Relaxed structures from a DFT study of the W2N (fcc metal with ordered N in half of its octahedral holes)(001) / fcc Rh(111) junction

They can include metastable forms and reference structures, such as a clean host or a free molecule. Learned potentials proposed many of the starting structures, and made any amorphous part.

The stack (25 N, 74 Rh and 50 W atoms), relaxed in r2SCAN under constraints:
149
Lattice="9.6395 0 0 -0.1863 9.6359 0 0 0 33" pbc="T T F"
W 4.82 0 6.5
W 0.927 1.927 6.5
W 6.673 3.854 6.5
W 2.78 5.782 6.5
W 8.526 7.709 6.5
N 2.873 0.964 6.642
N 8.62 2.891 6.642
N 4.727 4.818 6.642
N 0.834 6.745 6.642
N 6.58 8.672 6.642
W 7.693 0.964 6.798
W 3.8 2.891 6.798
W -0.093 4.818 6.798
W 5.653 6.745 6.798
W 1.76 8.672 6.798
W 0 0 8.449
W 5.746 1.927 8.449
W 1.853 3.854 8.449
W 7.6 5.782 8.449
W 3.707 7.709 8.449
N 4.82 0 8.605
N 0.927 1.927 8.605
N 6.673 3.854 8.605
N 2.78 5.782 8.605
N 8.526 7.709 8.605
W 2.873 0.964 8.747
W 8.62 2.891 8.747
W 4.727 4.818 8.747
W 0.834 6.745 8.747
W 6.58 8.672 8.747
W 7.694 0.949 10.394
W -0.088 4.824 10.376
W 5.642 6.722 10.439
W 1.761 8.687 10.373
W 3.808 2.913 10.455
N 5.741 1.931 10.597
N 1.845 3.871 10.605
N 7.608 5.788 10.576
N 3.675 7.698 10.608
N -0.18 9.622 10.611
W 4.779 0.017 10.748
W 0.958 1.905 10.753
W 6.625 3.88 10.763
W 2.854 5.724 10.765
W 8.518 7.715 10.776
W 2.85 0.966 12.349
W 8.607 2.897 12.296
W 6.573 8.69 12.28
N 1.779 8.682 12.448
N 7.71 0.958 12.506
N -0.06 4.833 12.462
W 4.715 4.818 12.452
N 5.656 6.742 12.53
N 3.795 2.89 12.572
W 5.793 1.908 12.75
W 7.589 5.779 12.709
W 0.923 6.696 12.697
W 3.722 7.654 12.745
W 1.883 3.815 12.797
W -0.185 9.629 12.768
N 2.434 6.933 14.163
N 8.594 2.884 14.308
N 6.628 8.679 14.296
N 2.856 0.898 14.358
W 0.845 2.019 14.529
W 6.677 3.862 14.487
W 8.476 7.697 14.467
N 4.695 4.806 14.56
W 9.451 4.8 14.589
W 4.754 9.532 14.556
W 7.733 0.972 14.693
W 3.972 2.601 14.72
W 5.759 6.772 14.663
W 1.695 8.719 14.669
W 2.57 5.139 15.011
Rh 0.316 6.527 16.468
Rh 9.232 9.082 16.584
Rh 6.079 2.689 16.7
Rh 5.348 5.275 16.673
Rh 8.723 2.007 16.83
Rh 0.971 3.981 16.77
Rh 8.01 4.607 16.768
Rh 7.34 7.181 16.774
Rh 4.728 7.894 16.785
Rh 6.789 0.126 16.85
Rh 4.206 0.834 16.857
Rh 1.641 1.381 16.863
Rh 3.45 3.436 16.965
Rh 2.191 8.449 16.975
Rh 0.139 0.95 19.023
Rh 7.185 1.61 19.035
Rh 9.071 3.552 19.032
Rh 6.488 4.171 18.996
Rh 1.353 5.46 18.978
Rh 8.411 6.104 18.981
Rh 5.798 6.732 19.003
Rh 0.652 8.008 19.002
Rh 7.713 8.664 19.006
Rh 2.747 0.321 19.086
Rh 4.631 2.269 19.081
Rh 2.016 2.881 19.07
Rh 3.932 4.858 19.071
Rh 3.255 7.351 19.05
Rh 5.117 9.309 19.082
Rh 8.309 0.524 21.224
Rh 0.541 2.461 21.24
Rh 7.603 3.097 21.226
Rh 2.438 4.389 21.239
Rh 9.504 5.032 21.22
Rh 6.923 5.663 21.21
Rh 1.742 6.947 21.223
Rh 8.81 7.591 21.221
Rh 6.235 8.228 21.229
Rh 1.053 9.522 21.237
Rh 5.726 1.167 21.25
Rh 3.132 1.818 21.259
Rh 5.023 3.744 21.251
Rh 4.343 6.308 21.262
Rh 3.639 8.868 21.264
Rh 6.82 0.091 23.411
Rh 4.237 0.734 23.411
Rh 1.654 1.376 23.411
Rh 8.711 2.018 23.411
Rh 6.128 2.661 23.411
Rh 3.545 3.303 23.411
Rh 0.962 3.946 23.411
Rh 8.018 4.588 23.411
Rh 5.435 5.23 23.411
Rh 2.852 5.873 23.411
Rh 0.269 6.515 23.411
Rh 7.326 7.158 23.411
Rh 4.743 7.8 23.411
Rh 2.16 8.442 23.411
Rh 9.217 9.085 23.411
Rh 2.753 0.299 25.611
Rh 0.17 0.941 25.611
Rh 7.226 1.583 25.611
Rh 4.643 2.226 25.611
Rh 2.06 2.868 25.611
Rh 9.117 3.511 25.611
Rh 6.534 4.153 25.611
Rh 3.951 4.795 25.611
Rh 1.368 5.438 25.611
Rh 8.425 6.08 25.611
Rh 5.842 6.723 25.611
Rh 3.259 7.365 25.611
Rh 0.676 8.007 25.611
Rh 7.732 8.65 25.611
Rh 5.149 9.292 25.611

The stack (26 N, 75 Rh and 52 W atoms), relaxed in r2SCAN under constraints:
153
Lattice="9.6395 0 0 -0.1863 9.6359 0 0 0 33" pbc="T T F"
W 4.82 0 6.5
W 0.927 1.927 6.5
W 6.673 3.854 6.5
W 2.78 5.782 6.5
W 8.526 7.709 6.5
N 2.873 0.964 6.642
N 8.62 2.891 6.642
N 4.727 4.818 6.642
N 0.834 6.745 6.642
N 6.58 8.672 6.642
W 7.693 0.964 6.798
W 3.8 2.891 6.798
W -0.093 4.818 6.798
W 5.653 6.745 6.798
W 1.76 8.672 6.798
W 0 0 8.449
W 5.746 1.927 8.449
W 1.853 3.854 8.449
W 7.6 5.782 8.449
W 3.707 7.709 8.449
N 4.82 0 8.605
N 0.927 1.927 8.605
N 6.673 3.854 8.605
N 2.78 5.782 8.605
N 8.526 7.709 8.605
W 2.873 0.964 8.747
W 8.62 2.891 8.747
W 4.727 4.818 8.747
W 0.834 6.745 8.747
W 6.58 8.672 8.747
W 5.648 6.749 10.268
W 7.684 1.009 10.409
W 3.809 2.888 10.369
W -0.076 4.824 10.433
N 7.604 5.772 10.521
W 1.763 8.707 10.513
N 5.735 1.906 10.563
N 3.723 7.688 10.578
N 9.439 9.633 10.613
N 1.847 3.823 10.661
W 4.775 0.004 10.826
W 6.716 3.841 10.763
W 2.722 5.754 10.784
W 8.563 7.665 10.801
W 0.98 1.87 10.864
N 5.636 6.746 12.241
N 3.841 2.915 12.366
W 0.817 6.683 12.44
W 6.564 8.539 12.425
W 2.98 0.952 12.526
N 7.65 0.98 12.464
N 9.526 4.798 12.524
W 4.767 4.851 12.624
W 7.432 5.667 12.637
N 1.738 8.668 12.641
W 5.77 2.123 12.714
W 3.573 7.543 12.71
W 8.704 2.796 12.833
W 1.939 3.752 12.844
W 9.348 9.592 12.781
N 4.223 6.25 14.218
N 0.638 3.023 14.27
N 6.427 8.104 14.448
N 3.338 0.496 14.546
W 7.251 0.484 14.47
N 0.546 6.882 14.469
N 7.887 5.628 14.582
W 1.465 8.979 14.851
W 7.002 3.568 14.963
W 2.359 2.215 15.137
W 4.08 4.193 15.128
W 0.06 4.785 15.075
W 2.393 6.345 15.14
W 8.392 7.694 15.09
W 4.536 8.518 15.149
W 4.978 1.578 15.241
W 6.017 6.083 15.213
W 9.543 1.342 15.258
Rh 6.487 2.091 17.219
Rh 1.269 3.363 17.239
Rh 8.365 3.992 17.209
Rh 2.526 7.892 17.173
Rh -0.078 8.533 17.163
Rh 6.994 9.158 17.161
Rh 1.945 0.778 17.313
Rh 3.844 2.704 17.321
Rh 5.783 4.639 17.266
Rh 3.204 5.274 17.334
Rh 0.617 5.924 17.315
Rh 5.094 7.234 17.35
Rh 4.578 0.171 17.425
Rh 7.65 6.61 17.355
Rh 8.97 1.435 17.562
Rh 9.161 7.006 19.544
Rh 6.055 0.572 19.567
Rh 3.444 1.21 19.587
Rh 0.884 1.876 19.587
Rh 7.931 2.532 19.633
Rh 5.364 3.134 19.553
Rh 2.753 3.791 19.57
Rh 0.197 4.452 19.57
Rh 7.258 5.066 19.551
Rh 4.661 5.712 19.563
Rh 2.087 6.373 19.577
Rh 6.561 7.651 19.552
Rh 3.953 8.276 19.594
Rh 1.392 8.91 19.558
Rh 8.44 9.543 19.584
Rh 0.471 0.369 21.774
Rh 7.531 1.011 21.781
Rh 4.952 1.648 21.774
Rh 2.37 2.298 21.781
Rh 9.429 2.949 21.781
Rh 6.833 3.587 21.788
Rh 4.26 4.215 21.759
Rh 1.68 4.874 21.78
Rh 8.73 5.516 21.77
Rh 6.152 6.152 21.763
Rh 3.572 6.788 21.777
Rh 0.98 7.442 21.776
Rh 8.037 8.074 21.777
Rh 5.461 8.717 21.774
Rh 2.872 9.363 21.785
Rh 4.543 0.166 23.947
Rh 1.96 0.808 23.947
Rh 9.017 1.451 23.947
Rh 6.434 2.093 23.947
Rh 3.851 2.735 23.947
Rh 1.268 3.378 23.947
Rh 8.324 4.02 23.947
Rh 5.741 4.663 23.947
Rh 3.158 5.305 23.947
Rh 0.575 5.947 23.947
Rh 7.632 6.59 23.947
Rh 5.049 7.232 23.947
Rh 2.466 7.875 23.947
Rh -0.117 8.517 23.947
Rh 6.94 9.159 23.947
Rh 6.027 0.601 26.147
Rh 3.444 1.243 26.147
Rh 0.861 1.886 26.147
Rh 7.918 2.528 26.147
Rh 5.335 3.171 26.147
Rh 2.752 3.813 26.147
Rh 0.169 4.455 26.147
Rh 7.226 5.098 26.147
Rh 4.643 5.74 26.147
Rh 2.06 6.382 26.147
Rh 9.116 7.025 26.147
Rh 6.533 7.667 26.147
Rh 3.95 8.31 26.147
Rh 1.367 8.952 26.147
Rh 8.424 9.594 26.147

One of the parted halves (25 N and 50 W atoms), relaxed in r2SCAN with the first 30 atoms held:
75
Lattice="9.6395 0 0 -0.1863 9.6359 0 0 0 33" pbc="T T F"
W 4.82 0 6.5
W 0.927 1.927 6.5
W 6.673 3.854 6.5
W 2.78 5.782 6.5
W 8.526 7.709 6.5
N 2.873 0.964 6.642
N 8.62 2.891 6.642
N 4.727 4.818 6.642
N 0.834 6.745 6.642
N 6.58 8.672 6.642
W 7.693 0.964 6.798
W 3.8 2.891 6.798
W -0.093 4.818 6.798
W 5.653 6.745 6.798
W 1.76 8.672 6.798
W 0 0 8.449
W 5.746 1.927 8.449
W 1.853 3.854 8.449
W 7.6 5.782 8.449
W 3.707 7.709 8.449
N 4.82 0 8.605
N 0.927 1.927 8.605
N 6.673 3.854 8.605
N 2.78 5.782 8.605
N 8.526 7.709 8.605
W 2.873 0.964 8.747
W 8.62 2.891 8.747
W 4.727 4.818 8.747
W 0.834 6.745 8.747
W 6.58 8.672 8.747
W 7.69 0.963 10.357
W 3.798 2.89 10.359
W 9.545 4.818 10.357
W 5.652 6.747 10.357
W 1.759 8.674 10.357
N -0.001 0 10.591
N 5.745 1.928 10.591
N 1.853 3.855 10.591
N 7.598 5.782 10.591
N 3.706 7.709 10.592
W 4.818 0 10.763
W 0.929 1.926 10.767
W 6.67 3.856 10.763
W 2.781 5.781 10.762
W 8.523 7.71 10.767
N 7.689 0.968 12.445
N 3.797 2.89 12.448
N 9.544 4.818 12.446
N 5.651 6.749 12.446
N 1.759 8.67 12.446
W 2.88 0.958 12.539
W 8.61 2.895 12.537
W 4.726 4.819 12.539
W 0.845 6.739 12.537
W 6.573 8.675 12.538
W 9.635 0.003 12.738
W 5.742 1.928 12.742
W 1.855 3.869 12.741
W 7.592 5.773 12.741
W 3.702 7.71 12.743
W 4.82 0 14.372
W 0.924 1.929 14.364
W 6.673 3.853 14.375
W 2.776 5.783 14.377
W 8.526 7.709 14.364
W 7.695 0.959 14.466
W 3.79 2.897 14.468
W 9.537 4.823 14.467
W 5.649 6.742 14.468
W 1.744 8.688 14.467
N 2.872 0.968 14.713
N 8.618 2.89 14.709
N 4.724 4.817 14.714
N 0.833 6.749 14.708
N 6.578 8.668 14.71

One of the parted halves (75 Rh atoms), relaxed in r2SCAN with the first 30 atoms held:
75
Lattice="9.6395 0 0 -0.1863 9.6359 0 0 0 33" pbc="T T F"
Rh 6.857 0.295 23.487
Rh 4.274 0.938 23.487
Rh 1.691 1.58 23.487
Rh 8.748 2.223 23.487
Rh 6.165 2.865 23.487
Rh 3.582 3.507 23.487
Rh 0.999 4.15 23.487
Rh 8.056 4.792 23.487
Rh 5.473 5.435 23.487
Rh 2.89 6.077 23.487
Rh 0.307 6.719 23.487
Rh 7.363 7.362 23.487
Rh 4.78 8.004 23.487
Rh 2.197 8.647 23.487
Rh 9.254 9.289 23.487
Rh 2.79 0.503 25.688
Rh 0.207 1.145 25.688
Rh 7.264 1.787 25.688
Rh 4.681 2.43 25.688
Rh 2.098 3.072 25.688
Rh 9.154 3.715 25.688
Rh 6.571 4.357 25.688
Rh 3.988 4.999 25.688
Rh 1.405 5.642 25.688
Rh 8.462 6.284 25.688
Rh 5.879 6.927 25.688
Rh 3.296 7.569 25.688
Rh 0.713 8.211 25.688
Rh 7.77 8.854 25.688
Rh 5.187 9.496 25.688
Rh 6.831 0.319 16.941
Rh 4.249 0.961 16.942
Rh 1.665 1.603 16.943
Rh 8.722 2.246 16.943
Rh 6.14 2.887 16.943
Rh 3.556 3.529 16.942
Rh 0.975 4.174 16.942
Rh 8.03 4.816 16.943
Rh 5.446 5.459 16.943
Rh 2.865 6.1 16.942
Rh 0.281 6.743 16.942
Rh 7.337 7.384 16.942
Rh 4.755 8.03 16.942
Rh 2.171 8.669 16.943
Rh 9.228 9.313 16.943
Rh 2.768 0.526 19.1
Rh 0.184 1.169 19.099
Rh 7.24 1.811 19.1
Rh 4.658 2.454 19.099
Rh 2.074 3.095 19.101
Rh 9.131 3.738 19.1
Rh 6.548 4.381 19.101
Rh 3.965 5.022 19.099
Rh 1.382 5.665 19.101
Rh 8.44 6.309 19.099
Rh 5.856 6.95 19.1
Rh 3.273 7.593 19.1
Rh 0.689 8.235 19.1
Rh 7.747 8.877 19.101
Rh 5.163 9.52 19.1
Rh 1.284 0.09 21.297
Rh 8.341 0.732 21.296
Rh 5.757 1.374 21.296
Rh 3.174 2.017 21.297
Rh 0.591 2.659 21.296
Rh 7.647 3.301 21.297
Rh 5.065 3.944 21.296
Rh 2.482 4.586 21.296
Rh -0.101 5.229 21.296
Rh 6.955 5.872 21.296
Rh 4.373 6.513 21.296
Rh 1.789 7.156 21.297
Rh 8.846 7.798 21.295
Rh 6.263 8.44 21.296
Rh 3.68 9.083 21.296
